Relaxed crystal structures

FeTeCl7 (P1), relaxed in r2SCAN+rVV10:
{"group": "P1", "cell": {"a": 6.437, "b": 8.274, "c": 9.799, "alpha": 85.31, "beta": 77.41, "gamma": 82.42}, "sites": [["Fe", "1a", 0, 0, 0], ["Fe", "1a", 0.2565, 0.4251, 0.451], ["Te", "1a", 0.4468, 0.3823, 0.9732], ["Te", "1a", 0.6939, 0.8103, 0.4298], ["Cl", "1a", 0.0521, 0.6406, 0.5486], ["Cl", "1a", 0.1563, 0.3735, 0.2579], ["Cl", "1a", 0.1536, 0.505, 0.8843], ["Cl", "1a", 0.2262, 0.2177, 0.5972], ["Cl", "1a", 0.3382, 0.0537, 0.9451], ["Cl", "1a", 0.4213, 0.9255, 0.3165], ["Cl", "1a", 0.4802, 0.8, 0.6537], ["Cl", "1a", 0.5603, 0.6268, 0.0145], ["Cl", "1a", 0.5944, 0.4788, 0.393], ["Cl", "1a", 0.6767, 0.3549, 0.7559], ["Cl", "1a", 0.7949, 0.2131, 0.0998], ["Cl", "1a", 0.8189, 0.0545, 0.4565], ["Cl", "1a", 0.9018, 0.9276, 0.8212], ["Cl", "1a", 0.9935, 0.7917, 0.1587]]}

K3Fe3Cl13 (P2), relaxed in r2SCAN+rVV10:
{"group": "P2", "cell": {"a": 6.662, "b": 11.862, "c": 6.668, "beta": 92.27}, "sites": [["Fe", "1a", 0, 0, 0], ["Fe", "1c", 0.5, 0.2982, 0], ["Fe", "1b", 0, 0.6906, 0.5], ["K", "1d", 0.5, -0.004, 0.5], ["K", "1b", 0, 0.3408, 0.5], ["K", "1c", 0.5, 0.6688, 0], ["Cl", "2e", 0.1409, 0.104, 0.2424], ["Cl", "2e", 0.7636, 0.8962, 0.1315], ["Cl", "2e", 0.6547, 0.2004, 0.2366], ["Cl", "2e", 0.2836, 0.4146, 0.1346], ["Cl", "2e", 0.2506, 0.7828, 0.3689], ["Cl", "2e", 0.8843, 0.5814, 0.2558], ["Cl", "1d", 0.5, 0.4455, 0.5]]}

AgFeCl5 (P21/m), relaxed in r2SCAN+rVV10:
{"group": "P2_1/m", "cell": {"a": 5.874, "b": 7.266, "c": 9.376, "beta": 105.77}, "sites": [["Ag", "2a", 0, 0, 0], ["Fe", "2e", 0.1313, 0.25, 0.3244], ["Cl", "2e", 0.2124, 0.25, 0.924], ["Cl", "2e", 0.7708, 0.25, 0.1735], ["Cl", "2e", 0.1444, 0.25, 0.5538], ["Cl", "4f", 0.2958, -0.0006, 0.2551]]}

CoFeCl6 (P2/m), relaxed in r2SCAN+rVV10:
{"group": "P2/m", "cell": {"a": 5.919, "b": 10.203, "c": 6.019, "beta": 108.24}, "sites": [["Co", "2i", 0, 0.1613, 0], ["Fe", "2j", 0.5, 0.3292, 0], ["Cl", "2m", 0.2155, 0, 0.2186], ["Cl", "2n", 0.7084, 0.5, 0.2514], ["Cl", "4o", 0.2377, 0.3132, 0.2265], ["Cl", "4o", 0.7641, 0.1696, 0.2284]]}

Co2Fe3Cl14 (P1), relaxed in r2SCAN+rVV10:
{"group": "P1", "cell": {"a": 9.213, "b": 9.18, "c": 5.841, "alpha": 90.09, "beta": 89.85, "gamma": 120.08}, "sites": [["Fe", "1a", 0, 0, 0], ["Fe", "1a", 0.6975, 0.1206, 0.0257], ["Fe", "1a", 0.8473, 0.5682, 0.0238], ["Co", "1a", 0.4172, 0.2785, 0.0136], ["Co", "1a", 0.3189, 0.6479, 0.9116], ["Cl", "1a", 0.3242, 0.6661, 0.2684], ["Cl", "1a", 0.609, 0.511, 0.2334], ["Cl", "1a", 0.4736, 0.0918, 0.2328], ["Cl", "1a", 0.888, 0.3725, 0.231], ["Cl", "1a", 0.1775, 0.2188, 0.2394], ["Cl", "1a", 0.0257, 0.799, 0.2447], ["Cl", "1a", 0.7595, 0.952, 0.245], ["Cl", "1a", 0.6618, 0.3263, 0.775], ["Cl", "1a", 0.3715, 0.4658, 0.754], ["Cl", "1a", 0.5117, 0.8989, 0.7673], ["Cl", "1a", 0.0808, 0.6099, 0.7631], ["Cl", "1a", 0.2266, 0.0533, 0.7721], ["Cl", "1a", 0.9215, 0.1638, 0.7738], ["Cl", "1a", 0.8153, 0.7531, 0.776]]}

Ni2FeCl7 (P1), relaxed in r2SCAN+rVV10:
{"group": "P1", "cell": {"a": 9.156, "b": 9.164, "c": 5.735, "alpha": 89.9, "beta": 90.18, "gamma": 120.1}, "sites": [["Fe", "1a", 0.421, 0.271, 0], ["Fe", "1a", 0.1355, 0.4126, -0.0036], ["Ni", "1a", 0.2866, 0.8546, 0.0048], ["Ni", "1a", 0.7203, 0.1358, 0.008], ["Ni", "1a", 0.5891, 0.7237, 0.0038], ["Ni", "1a", 0.8654, 0.583, 0.0007], ["Cl", "1a", 0.2028, 0.2462, 0.2429], ["Cl", "1a", 0.0579, 0.7995, 0.2324], ["Cl", "1a", 0.7553, 0.9515, 0.2401], ["Cl", "1a", 0.3364, 0.66, 0.2254], ["Cl", "1a", 0.6226, 0.5203, 0.2309], ["Cl", "1a", 0.4795, 0.0945, 0.242], ["Cl", "1a", 0.9101, 0.379, 0.237], ["Cl", "1a", 0.2535, 0.0496, 0.767], ["Cl", "1a", 0.9542, 0.1954, 0.7665], ["Cl", "1a", 0.8038, 0.7499, 0.767], ["Cl", "1a", 0.6725, 0.3319, 0.7797], ["Cl", "1a", 0.3836, 0.4723, 0.7655], ["Cl", "1a", 0.5253, 0.9037, 0.7769], ["Cl", "1a", 0.101, 0.6165, 0.7674]]}

Rb3Fe3Cl13 (P2), relaxed in r2SCAN+rVV10:
{"group": "P2", "cell": {"a": 6.843, "b": 12.215, "c": 6.715, "beta": 92.54}, "sites": [["Fe", "1a", 0, 0, 0], ["Fe", "1c", 0.5, 0.299, 0], ["Fe", "1b", 0, 0.6823, 0.5], ["Rb", "1d", 0.5, 0.9926, 0.5], ["Rb", "1b", 0, 0.3366, 0.5], ["Rb", "1c", 0.5, 0.665, 0], ["Cl", "2e", 0.1309, 0.1027, 0.2417], ["Cl", "2e", 0.7676, 0.8975, 0.1202], ["Cl", "2e", 0.6483, 0.2005, 0.2315], ["Cl", "2e", 0.289, 0.4116, 0.1328], ["Cl", "2e", 0.2446, 0.7755, 0.3819], ["Cl", "2e", 0.8945, 0.5765, 0.2535], ["Cl", "1d", 0.5, 0.4449, 0.5]]}
